Relaxed point defects in AlAgO2 (Pna21)

Each is one defect in a periodic cell, named by the atoms that it adds and removes. Nearby atoms may have rearranged, and its site needn't be the most stable one. Unless it was free, the lattice is the bulk crystal's, which may come from another functional.

Be in place of one Al atom (Ag16Al15BeO32, charge +1, atomic moments summing to 1.9 μB), loosely relaxed in r2SCAN+rVV10:
64
Lattice="-5.3526 -6.9527 5.4095 5.3526 -6.9527 5.4095 -5.3526 6.9527 5.4095" pbc="T T T"
O 0.643 -2.285 2.269
O -2.05 -1.24 2.392
Al -0.344 -0.873 2.663
O -2.925 -3.018 4.448
O -0.118 -0.488 4.369
O 2.002 -5.789 5.049
O -0.692 -4.68 5.075
O -3.259 1.216 5.05
O -3.415 -5.766 5.181
Ag -5.193 -2.595 5.33
Ag -5.198 4.511 5.271
Al 0.298 -6.102 5.418
Al 3.016 -4.392 5.406
Ag 0.277 -2.54 5.413
Ag -2.329 -0.957 5.412
Al -4.947 0.863 5.432
Al -2.253 2.634 5.363
Be -5.042 -6.095 5.457
Al -2.382 -4.341 5.461
O -5.249 -6.465 7.038
O 0.156 -6.46 7.132
O 2.814 -3.968 7.103
O -5.138 0.449 7.132
O -2.423 3.024 7.068
O -2.517 -3.932 7.165
O -7.408 -1.184 7.701
O 0.604 -9.251 7.773
O -2.059 -8.123 7.77
O -4.743 -2.317 7.847
O 0.62 -2.249 7.817
O -2.048 -1.161 7.808
Ag -5.52 -4.455 7.859
Ag -2.985 -6.01 8.02
Al -3.021 -9.569 8.071
Al 2.293 -9.597 8.138
Al -0.357 -7.813 8.121
Ag 2.417 -6.035 8.084
Ag -0.271 -4.417 8.134
Al -5.725 -0.871 8.129
Al -0.349 -0.801 8.142
Ag -2.987 1.009 8.106
Ag -5.646 2.538 8.139
Al -3.02 -2.585 8.174
O -2.837 -10.016 9.772
O -0.123 -7.438 9.836
O -8.137 -2.934 9.814
O -5.635 -0.481 9.844
O -2.79 -2.996 9.869
O -0.116 -0.368 9.856
O -5.921 -4.657 10.349
O -3.252 -5.787 10.429
O -0.601 -11.697 10.54
O -0.577 -4.646 10.543
Ag -8.007 -0.869 10.671
Ag -2.403 -7.944 10.777
Al -4.964 -6.083 10.773
Al -2.3 -4.365 10.857
Ag -5.026 -2.516 10.85
Ag -2.344 -0.899 10.852
O -5.177 -6.454 12.486
O -2.542 -4.012 12.566
Al -3.025 -9.555 13.5
Ag -3.056 -6 13.693
Ag -5.702 -4.486 13.65

Be in place of one Al atom (Ag16Al15BeO32, atomic moments summing to 1 μB), relaxed in r2SCAN+rVV10:
64
Lattice="-5.3526 -6.9527 5.4095 5.3526 -6.9527 5.4095 -5.3526 6.9527 5.4095" pbc="T T T"
O 0.662 -2.295 2.307
O -2.024 -1.226 2.363
Al -0.319 -0.866 2.65
O -2.883 -3.007 4.421
O -0.119 -0.475 4.359
O 2.02 -5.775 5.068
O -3.416 -5.747 5.129
O -0.679 -4.686 5.072
O -3.262 1.207 5.06
Ag -5.104 4.511 5.316
Be -5.019 -6.092 5.432
Al 0.322 -6.097 5.422
Al 3.039 -4.383 5.421
Al -2.378 -4.35 5.433
Ag -5.137 -2.599 5.38
Ag 0.294 -2.534 5.422
Ag -2.32 -0.964 5.421
Al -4.955 0.867 5.422
Al -2.263 2.626 5.378
O -5.186 -6.482 7.02
O 0.169 -6.467 7.131
O 2.817 -3.951 7.112
O -2.5 -3.924 7.132
O -5.151 0.467 7.122
O -2.417 3.009 7.086
O -7.397 -1.181 7.731
O 0.632 -9.243 7.762
O -2.032 -8.144 7.785
O -4.726 -2.293 7.804
O 0.629 -2.238 7.803
O -2.039 -1.168 7.796
Ag -5.572 -4.473 7.927
Ag -3.008 -6.016 8.03
Al -3.001 -9.579 8.091
Al 2.323 -9.581 8.118
Al -0.339 -7.819 8.126
Ag 2.42 -6.028 8.109
Ag -0.28 -4.412 8.123
Al -3.018 -2.591 8.148
Al -5.71 -0.863 8.122
Al -0.345 -0.8 8.147
Ag -2.975 0.991 8.127
Ag -5.641 2.533 8.142
O -2.824 -10.01 9.79
O -0.118 -7.439 9.834
O -8.161 -2.967 9.818
O -2.812 -3.003 9.843
O -5.568 -0.477 9.829
O -0.144 -0.348 9.84
O -3.258 -5.777 10.445
O -5.932 -4.661 10.365
O -0.584 -4.653 10.505
O -0.595 -11.692 10.554
Ag -2.379 -7.933 10.799
Al -4.964 -6.081 10.776
Al -2.295 -4.354 10.836
Ag -5.023 -2.518 10.84
Ag -7.885 -0.864 10.776
Ag -2.276 -0.895 10.82
O -5.184 -6.456 12.481
O -2.512 -3.99 12.545
Al -3.025 -9.546 13.521
Ag -3.062 -5.99 13.678
Ag -5.67 -4.478 13.682

Be in place of one Al atom (Ag40Al39BeO80, charge -1), relaxed in r2SCAN+rVV10:
160
Lattice="10.7053 -6.9527 5.4095 10.7053 6.9527 5.4095 -5.3526 -6.9527 10.819" pbc="T T T"
O 3.296 -1.212 2.345
Ag 2.28 0.922 2.618
Al 2.301 -2.614 2.689
Al 4.978 -0.872 2.698
Ag 5.039 2.527 2.696
O 2.486 -3.011 4.392
O 7.865 -3.037 4.405
O 5.17 -0.47 4.397
O 7.832 3.947 4.408
O 7.367 -5.763 5.058
O 4.7 -4.671 5.064
O 10.084 -4.749 5.109
O 7.389 1.192 5.06
O 4.71 2.287 5.06
Al 8.405 -4.385 5.415
Al 3.009 -4.339 5.405
Ag 0.254 -2.499 5.383
Ag 5.64 -2.529 5.406
Ag 8.297 -0.972 5.407
Ag 2.936 -0.948 5.394
Al 5.693 0.867 5.4
Al 8.371 2.616 5.407
O 10.848 -6.495 7.002
O 5.489 -6.483 7.109
O -2.529 -3.956 7.113
O 8.151 -3.958 7.105
O 2.821 -3.942 7.104
O 13.558 -3.926 7.114
O 5.498 0.467 7.097
O 10.849 0.47 7.107
O 8.171 3.001 7.108
O 13.539 2.997 7.102
O 0.6 -2.285 7.749
O 8.634 -8.153 7.771
O 5.949 -2.282 7.765
O 11.309 -2.287 7.77
O 3.276 -1.19 7.759
O 8.634 -1.201 7.763
O 13.986 -1.183 7.77
O 11.313 4.66 7.753
Al 10.343 -7.794 8.043
Ag 10.447 -4.495 8
Ag 2.363 -5.995 8.125
Ag 7.747 -6.011 8.108
Ag -0.333 -4.436 8.135
Ag 5.048 -4.433 8.123
Al 2.291 -2.607 8.106
Al 7.644 -2.618 8.105
Al 13.002 -2.607 8.112
Al 4.969 -0.862 8.108
Al 10.328 -0.872 8.109
Al 15.681 -0.859 8.108
Ag 7.727 0.951 8.118
Ag 13.074 0.958 8.119
Ag 10.406 2.529 8.117
Ag 15.763 2.522 8.121
O -0.199 -7.436 9.812
O 5.151 -7.417 9.817
O 10.524 -7.409 9.761
O 2.476 -2.998 9.808
O 7.817 -3.005 9.807
O 13.194 -2.997 9.814
O 5.154 -0.462 9.805
O 10.511 -0.465 9.808
O 15.857 -0.467 9.809
O 10.05 -4.66 10.443
O 7.372 -5.756 10.475
O 12.738 -5.756 10.451
O -3.443 -5.734 10.511
O 2.002 -5.745 10.471
O -0.703 -4.694 10.469
O 4.691 -4.669 10.474
O 7.38 1.192 10.463
O 12.729 1.195 10.474
O 10.056 2.286 10.478
Ag 5.616 -9.473 10.835
Ag 2.923 -7.902 10.834
Ag 8.311 -7.904 10.801
Al 0.306 -6.092 10.814
Al 5.68 -6.083 10.823
Al 11.038 -6.077 10.776
Al 2.997 -4.334 10.816
Al 8.361 -4.337 10.805
Al 13.718 -4.342 10.805
Ag 10.959 -2.528 10.816
Ag 16.343 -2.511 10.824
Ag 8.284 -0.957 10.825
Ag 13.641 -0.954 10.83
Ag 19.124 -0.902 10.812
Al 5.687 0.868 10.818
Al 11.036 0.865 10.819
Al 16.39 0.863 10.819
Al 8.361 2.607 10.825
Ag 5.608 -2.506 10.854
Ag 2.95 -0.958 10.852
O 0.156 -6.488 12.517
O 5.495 -6.476 12.524
O 10.844 -6.488 12.479
O 2.826 -3.933 12.516
O 8.171 -3.938 12.507
O 13.523 -3.944 12.507
O 5.502 0.476 12.509
O 10.857 0.468 12.518
O 8.635 -1.189 13.149
O 0.623 -9.239 13.185
O 5.96 -9.235 13.161
O 3.288 -8.146 13.188
O 8.632 -8.147 13.161
O 5.959 -2.26 13.199
O 11.307 -2.284 13.175
O 16.663 -2.281 13.183
O 3.303 -1.185 13.197
O 13.984 -1.194 13.183
Al 2.317 -9.577 13.529
Al 7.649 -9.569 13.519
Al 4.985 -7.821 13.529
Al 10.326 -7.816 13.5
Ag 2.374 -5.992 13.523
Ag 7.727 -5.993 13.522
Ag 13.063 -5.995 13.518
Ag 5.055 -4.411 13.535
Ag 10.394 -4.44 13.51
Ag 15.75 -4.433 13.521
Al 2.309 -2.597 13.53
Al 7.655 -2.6 13.522
Al 12.999 -2.613 13.52
Al 18.359 -2.612 13.523
Al 10.319 -0.865 13.521
Al 15.677 -0.864 13.527
Al 4.995 -0.818 13.579
Ag 5.044 -11.425 13.668
Ag 7.649 0.96 13.658
O 7.841 -9.941 15.223
O 5.176 -7.435 15.232
O 10.524 -7.422 15.2
O 7.86 -2.996 15.219
O 13.188 -3.008 15.218
O 18.539 -3.013 15.223
O 5.205 -0.38 15.255
O 7.383 -5.756 15.877
O 12.739 -5.761 15.873
O 4.715 -4.66 15.889
O 10.062 -4.67 15.869
O 15.413 -4.667 15.867
Be 5.667 -13.038 16.233
Al 8.294 -11.314 16.231
Ag 5.56 -9.571 16.198
Ag 10.932 -9.497 16.229
Ag 8.284 -7.912 16.233
Al 5.69 -6.088 16.227
Al 11.044 -6.089 16.214
Al 8.369 -4.336 16.218
Al 13.722 -4.341 16.223
Ag 10.953 -2.511 16.241
Ag 5.589 -2.438 16.192
Ag 8.133 -0.863 16.194
O 10.852 -6.482 17.913
O 13.542 -3.947 17.919
O 11.322 -9.221 18.579
Ag 13.09 -5.992 18.952
